Relaxed structures from a DFT study of CH3C(O)CC(CH3)O adsorbed on Mo(110)

They can include metastable forms and reference structures, such as a clean host or a free molecule. Learned potentials proposed many of the starting structures, and made any amorphous part.

A slab (C5H6Mo64O2), relaxed in rev-vdW-DF2 with the first 32 atoms held:
77
Lattice="10.9074 0 0 -3.6358 10.2836 0 0 0 25" pbc="T T F"
Mo 0 0 6
Mo 2.727 0 6
Mo 5.454 0 6
Mo 8.181 0 6
Mo -0.909 2.571 6
Mo 1.818 2.571 6
Mo 4.545 2.571 6
Mo 7.272 2.571 6
Mo -1.818 5.142 6
Mo 0.909 5.142 6
Mo 3.636 5.142 6
Mo 6.363 5.142 6
Mo -2.727 7.713 6
Mo 0 7.713 6
Mo 2.727 7.713 6
Mo 5.454 7.713 6
Mo 0.909 1.285 8.226
Mo 3.636 1.285 8.226
Mo 6.363 1.285 8.226
Mo 9.089 1.285 8.226
Mo 0 3.856 8.226
Mo 2.727 3.856 8.226
Mo 5.454 3.856 8.226
Mo 8.181 3.856 8.226
Mo -0.909 6.427 8.226
Mo 1.818 6.427 8.226
Mo 4.545 6.427 8.226
Mo 7.272 6.427 8.226
Mo -1.818 8.998 8.226
Mo 0.909 8.998 8.226
Mo 3.636 8.998 8.226
Mo 6.363 8.998 8.226
Mo -0.897 2.583 10.445
Mo 2.712 7.694 10.435
Mo 5.431 7.682 10.422
Mo 2.711 0.004 10.478
Mo 1.82 2.587 10.457
Mo 4.546 2.57 10.453
Mo 7.286 2.56 10.479
Mo -1.81 5.144 10.454
Mo 3.635 5.13 10.461
Mo 6.37 5.13 10.454
Mo 0.909 5.152 10.461
Mo -0.011 7.726 10.461
Mo 8.169 7.707 10.466
Mo 1.834 10.276 10.458
Mo 4.56 10.263 10.492
Mo 7.269 10.282 10.505
Mo 3.724 1.291 12.582
Mo 6.299 1.35 12.631
Mo 0.021 3.865 12.605
Mo 2.742 3.874 12.586
Mo 5.485 3.855 12.618
Mo 8.204 3.887 12.598
Mo 4.554 6.412 12.558
Mo 7.298 6.386 12.614
Mo -0.916 6.46 12.597
Mo 1.841 6.464 12.587
Mo 0.923 9.005 12.583
Mo 3.656 9.008 12.647
Mo 9.194 1.345 12.711
Mo 0.887 1.384 12.655
Mo 6.36 8.855 12.674
Mo -1.762 9.025 12.699
O 7.625 0.357 14.023
C 9.913 0.004 14.313
O 1.387 0.072 14.287
C 4.966 9.707 14.545
C -3.402 9.684 14.694
H 3.389 8.828 15.709
H -2.156 8.351 15.817
C 4.465 9.037 15.801
C 7.76 8.816 15.899
H 7.018 8.017 16.001
H 4.973 8.081 15.973
H 4.621 9.692 16.676
H -3.164 9.436 16.812

A slab (C5H6Mo64O2), relaxed in rev-vdW-DF2 with the first 32 atoms held:
77
Lattice="10.9074 0 0 -3.6358 10.2836 0 0 0 25" pbc="T T F"
Mo 0 0 6
Mo 2.727 0 6
Mo 5.454 0 6
Mo 8.181 0 6
Mo -0.909 2.571 6
Mo 1.818 2.571 6
Mo 4.545 2.571 6
Mo 7.272 2.571 6
Mo -1.818 5.142 6
Mo 0.909 5.142 6
Mo 3.636 5.142 6
Mo 6.363 5.142 6
Mo -2.727 7.713 6
Mo 0 7.713 6
Mo 2.727 7.713 6
Mo 5.454 7.713 6
Mo 0.909 1.285 8.226
Mo 3.636 1.285 8.226
Mo 6.363 1.285 8.226
Mo 9.089 1.285 8.226
Mo 0 3.856 8.226
Mo 2.727 3.856 8.226
Mo 5.454 3.856 8.226
Mo 8.181 3.856 8.226
Mo -0.909 6.427 8.226
Mo 1.818 6.427 8.226
Mo 4.545 6.427 8.226
Mo 7.272 6.427 8.226
Mo -1.818 8.998 8.226
Mo 0.909 8.998 8.226
Mo 3.636 8.998 8.226
Mo 6.363 8.998 8.226
Mo 4.558 2.603 10.431
Mo 3.65 5.158 10.444
Mo 8.166 7.697 10.445
Mo 7.259 10.252 10.431
Mo 5.45 0.009 10.463
Mo -0.905 2.561 10.464
Mo 1.826 2.58 10.483
Mo 7.277 2.572 10.464
Mo -1.805 5.129 10.464
Mo 0.922 5.129 10.475
Mo 6.371 5.143 10.464
Mo -0.013 7.726 10.475
Mo 2.714 7.725 10.464
Mo 5.446 7.711 10.464
Mo -0.917 10.274 10.483
Mo 4.539 10.283 10.464
Mo 0.822 1.222 12.603
Mo 3.724 1.346 12.602
Mo 6.401 1.299 12.614
Mo 9.052 1.271 12.614
Mo 8.209 3.844 12.601
Mo 5.443 3.873 12.592
Mo -0.892 6.369 12.583
Mo 4.552 6.419 12.595
Mo 7.264 6.434 12.595
Mo 1.801 6.483 12.584
Mo 3.606 9.01 12.6
Mo 6.373 8.981 12.593
Mo 0.007 3.888 12.693
Mo 2.783 3.886 12.659
Mo -1.875 8.968 12.658
Mo 0.901 8.965 12.693
C 2.276 1.28 14.233
O 1.412 3.539 14.286
O -0.503 9.301 14.288
C 3.196 0.338 14.741
C 1.355 2.219 14.742
C 3.949 0.503 16.026
C 0.603 2.055 16.028
H -0.373 2.558 15.979
H 1.289 10.282 15.976
H 0.445 0.992 16.25
H 4.109 1.567 16.245
H 3.375 0.049 16.853
H 1.178 2.511 16.855

A slab (C5H6Mo64O2), relaxed in rev-vdW-DF2 with the first 32 atoms held:
77
Lattice="10.9074 0 0 -3.6358 10.2836 0 0 0 25" pbc="T T F"
Mo 0 0 6
Mo 2.727 0 6
Mo 5.454 0 6
Mo 8.181 0 6
Mo -0.909 2.571 6
Mo 1.818 2.571 6
Mo 4.545 2.571 6
Mo 7.272 2.571 6
Mo -1.818 5.142 6
Mo 0.909 5.142 6
Mo 3.636 5.142 6
Mo 6.363 5.142 6
Mo -2.727 7.713 6
Mo 0 7.713 6
Mo 2.727 7.713 6
Mo 5.454 7.713 6
Mo 0.909 1.285 8.226
Mo 3.636 1.285 8.226
Mo 6.363 1.285 8.226
Mo 9.089 1.285 8.226
Mo 0 3.856 8.226
Mo 2.727 3.856 8.226
Mo 5.454 3.856 8.226
Mo 8.181 3.856 8.226
Mo -0.909 6.427 8.226
Mo 1.818 6.427 8.226
Mo 4.545 6.427 8.226
Mo 7.272 6.427 8.226
Mo -1.818 8.998 8.226
Mo 0.909 8.998 8.226
Mo 3.636 8.998 8.226
Mo 6.363 8.998 8.226
Mo -1.808 5.16 10.447
Mo 6.387 5.163 10.432
Mo -0.92 10.264 10.443
Mo 1.792 10.26 10.431
Mo 8.171 -0.001 10.463
Mo 10.892 0.009 10.465
Mo 1.835 2.562 10.475
Mo 4.539 2.559 10.484
Mo 7.279 2.58 10.483
Mo 9.983 2.578 10.476
Mo 0.925 5.134 10.464
Mo 3.647 5.141 10.464
Mo -2.729 7.72 10.464
Mo 0.001 7.704 10.464
Mo 2.728 7.707 10.464
Mo 5.453 7.718 10.463
Mo 6.339 1.182 12.6
Mo 0.855 1.283 12.584
Mo 0.064 3.86 12.582
Mo 5.488 3.959 12.606
Mo -0.917 6.433 12.595
Mo 1.84 6.406 12.601
Mo 7.291 6.424 12.593
Mo 4.548 6.466 12.614
Mo -1.807 8.995 12.595
Mo 0.89 9.004 12.592
Mo 3.638 8.957 12.614
Mo 6.341 9.024 12.601
Mo 3.626 1.223 12.66
Mo 9.118 1.306 12.696
Mo 2.699 3.841 12.689
Mo 8.189 3.92 12.658
C 5.944 2.569 14.233
O 8.362 2.522 14.297
O 3.527 2.638 14.276
C 7.139 2.016 14.741
C 4.752 3.125 14.743
H 8.034 0.494 15.971
C 7.231 1.244 16.022
C 4.652 3.88 16.033
H 3.853 4.633 15.986
H 6.282 0.736 16.237
H 5.602 4.381 16.26
H 7.465 1.933 16.854
H 4.411 3.182 16.855

A slab (C5H6Mo64O2), relaxed in rev-vdW-DF2 with the first 32 atoms held:
77
Lattice="10.9074 0 0 -3.6358 10.2836 0 0 0 25" pbc="T T F"
Mo 0 0 6
Mo 2.727 0 6
Mo 5.454 0 6
Mo 8.181 0 6
Mo -0.909 2.571 6
Mo 1.818 2.571 6
Mo 4.545 2.571 6
Mo 7.272 2.571 6
Mo -1.818 5.142 6
Mo 0.909 5.142 6
Mo 3.636 5.142 6
Mo 6.363 5.142 6
Mo -2.727 7.713 6
Mo 0 7.713 6
Mo 2.727 7.713 6
Mo 5.454 7.713 6
Mo 0.909 1.285 8.226
Mo 3.636 1.285 8.226
Mo 6.363 1.285 8.226
Mo 9.089 1.285 8.226
Mo 0 3.856 8.226
Mo 2.727 3.856 8.226
Mo 5.454 3.856 8.226
Mo 8.181 3.856 8.226
Mo -0.909 6.427 8.226
Mo 1.818 6.427 8.226
Mo 4.545 6.427 8.226
Mo 7.272 6.427 8.226
Mo -1.818 8.998 8.226
Mo 0.909 8.998 8.226
Mo 3.636 8.998 8.226
Mo 6.363 8.998 8.226
Mo 2.724 0.011 10.447
Mo 9.971 2.546 10.425
Mo 3.632 5.144 10.442
Mo 0.014 7.734 10.442
Mo 7.266 10.28 10.444
Mo 5.456 0.008 10.471
Mo 1.817 2.574 10.454
Mo 4.542 2.582 10.473
Mo 7.266 2.562 10.453
Mo 6.384 5.14 10.49
Mo 9.081 5.14 10.512
Mo 0.887 5.163 10.492
Mo -2.714 7.722 10.462
Mo 2.741 7.706 10.455
Mo 5.464 7.705 10.457
Mo 4.539 10.271 10.461
Mo 0.895 9.03 12.55
Mo 0.92 1.262 12.594
Mo 3.622 1.28 12.611
Mo 6.376 1.285 12.598
Mo 9.071 1.295 12.585
Mo 0.026 3.783 12.64
Mo 2.734 3.834 12.616
Mo 5.416 3.836 12.569
Mo 4.474 6.43 12.603
Mo -1.846 9.048 12.613
Mo 3.637 8.992 12.595
Mo 6.369 8.975 12.6
Mo 8.217 3.808 12.712
Mo 1.872 6.36 12.662
Mo 7.204 6.474 12.68
Mo -0.932 6.565 12.72
C -1.091 4.793 14.162
O 7.498 5.158 14.293
O 0.594 6.401 14.304
C 0.329 5.01 14.534
C 8.761 5.59 14.681
C 0.929 4.481 15.81
H 2.023 4.598 15.808
H 0.693 3.415 15.928
C -2.115 6.372 15.96
H 8.002 7.135 15.952
H -1.145 6.865 16.099
H 0.526 5.033 16.679
H 8.606 5.692 16.81

A slab (C5H6Mo64O2), relaxed in rev-vdW-DF2 with the first 32 atoms held:
77
Lattice="10.9074 0 0 -3.6358 10.2836 0 0 0 25" pbc="T T F"
Mo 0 0 6
Mo 2.727 0 6
Mo 5.454 0 6
Mo 8.181 0 6
Mo -0.909 2.571 6
Mo 1.818 2.571 6
Mo 4.545 2.571 6
Mo 7.272 2.571 6
Mo -1.818 5.142 6
Mo 0.909 5.142 6
Mo 3.636 5.142 6
Mo 6.363 5.142 6
Mo -2.727 7.713 6
Mo 0 7.713 6
Mo 2.727 7.713 6
Mo 5.454 7.713 6
Mo 0.909 1.285 8.226
Mo 3.636 1.285 8.226
Mo 6.363 1.285 8.226
Mo 9.089 1.285 8.226
Mo 0 3.856 8.226
Mo 2.727 3.856 8.226
Mo 5.454 3.856 8.226
Mo 8.181 3.856 8.226
Mo -0.909 6.427 8.226
Mo 1.818 6.427 8.226
Mo 4.545 6.427 8.226
Mo 7.272 6.427 8.226
Mo -1.818 8.998 8.226
Mo 0.909 8.998 8.226
Mo 3.636 8.998 8.226
Mo 6.363 8.998 8.226
Mo 5.459 0.018 10.449
Mo 4.56 2.58 10.445
Mo 0.897 5.126 10.449
Mo 5.454 7.704 10.436
Mo 8.169 7.698 10.433
Mo -0.004 0.01 10.453
Mo 1.835 2.55 10.478
Mo -0.904 2.567 10.459
Mo 7.281 2.575 10.469
Mo 3.623 5.141 10.472
Mo 6.354 5.138 10.458
Mo 9.08 5.13 10.453
Mo 0.004 7.702 10.502
Mo 2.716 7.706 10.481
Mo -0.882 10.277 10.497
Mo 4.548 10.28 10.46
Mo 6.357 1.314 12.586
Mo 9.129 1.289 12.604
Mo 0.049 3.835 12.586
Mo 5.446 3.825 12.597
Mo 2.717 3.867 12.598
Mo 8.216 3.889 12.591
Mo 4.594 6.418 12.608
Mo 7.264 6.411 12.575
Mo -1.993 8.947 12.626
Mo 3.711 9.017 12.559
Mo 6.348 8.986 12.606
Mo 3.66 1.212 12.68
Mo 0.839 1.307 12.652
Mo 1.877 6.367 12.748
Mo -0.84 6.548 12.695
Mo 1.025 9.025 12.713
O 2.305 0.305 14.059
C -0.555 8.274 14.106
O 1.693 7.639 14.358
C -0.323 9.648 14.529
C 0.351 7.165 14.555
H 4.099 0.81 15.91
H 0.857 5.59 15.932
H -0.866 6.053 15.936
C 0.161 6.439 15.862
C 0.204 10.026 15.885
H 1.107 9.445 16.113
H 0.347 7.115 16.715
H -0.557 9.83 16.66
